Relaxed surfaces of KTe2Th6Y2Al14 (R-3m)

Miller indices refer to the conventional cell with roughly a = 4.4 Å, c = 112.1 Å. A slab's termination, or an adsorbate's site, needn't be the most stable one. Unless it was free, the lattice is the bulk crystal's, which may come from another functional.

A (0001) slab (28 Al, 2 K, 4 Te, 12 Th and 4 Y atoms), relaxed in r2SCAN:
50
Lattice="4.3977 0 0 0 7.617 0 0 0 53.2219" pbc="T T F"
K 0 0.008 8.199
Te 0 2.591 10.186
Te 2.199 6.292 10.2
Th 2.199 1.285 12.152
Th 0 5.062 12.186
Al 0 0.001 14.153
Al 2.199 3.805 14.179
Al 0 2.537 14.341
Al 2.199 6.348 14.333
Y 2.199 1.264 16.245
Y 0 5.081 16.244
Al 0 2.538 18.192
Al 2.199 3.807 18.223
Al 2.199 6.346 18.193
Al 0 7.616 18.228
Th 2.199 1.27 20.306
Th 0 5.075 20.307
Al 0 2.539 22.402
Al 2.199 3.808 22.416
Al 2.199 6.347 22.4
Al 0 7.616 22.414
Th 2.199 1.268 24.508
Th 0 5.078 24.508
Al 0 0 26.616
Al 0 2.539 26.606
Al 2.199 3.808 26.615
Al 2.199 6.348 26.607
Th 2.199 1.271 28.714
Th 0 5.078 28.714
Al 0 0 30.82
Al 0 2.54 30.808
Al 2.199 3.809 30.822
Al 2.199 6.348 30.806
Th 2.199 1.269 32.916
Th 0 5.081 32.915
Al 0 0.001 35.03
Al 0 2.54 34.994
Al 2.199 3.81 35.029
Al 2.199 6.349 34.999
Y 2.199 1.275 36.977
Y 0 5.075 36.978
Al 0 0.002 38.881
Al 2.199 3.808 38.889
Al 2.199 6.351 39.043
Al 0 2.538 39.068
Th 0 5.094 41.036
Th 2.199 1.254 41.07
Te 2.199 3.864 43.022
Te 0 7.565 43.036
K 0 2.531 45.023

A (0001) slab with K beyond the crystal's formula (14 Al, 2 K, 2 Te, 6 Th and 2 Y atoms), relaxed in r2SCAN:
26
Lattice="4.3977 0 0 -2.1988 3.8085 0 0 0 53.2219" pbc="T T F"
K 0 0 8.033
Te 0 2.539 10.222
Th 2.199 1.27 12.24
Al 0 0 14.22
Al 0 2.539 14.352
Y 2.199 1.27 16.263
Al 0 0 18.229
Al 0 2.539 18.208
Th 2.199 1.27 20.31
Al 0 0 22.417
Al 0 2.539 22.407
Th 2.199 1.27 24.511
Al 0 0 26.614
Al 0 2.539 26.608
Th 2.199 1.27 28.711
Al 0 0 30.815
Al 0 2.539 30.805
Th 2.199 1.27 32.911
Al 0 0 35.014
Al 0 2.539 34.993
Y 2.199 1.27 36.959
Al 0 0 38.87
Al 0 2.539 39.002
Th 2.199 1.27 40.982
Te 0 0 43
K 0 2.539 45.189
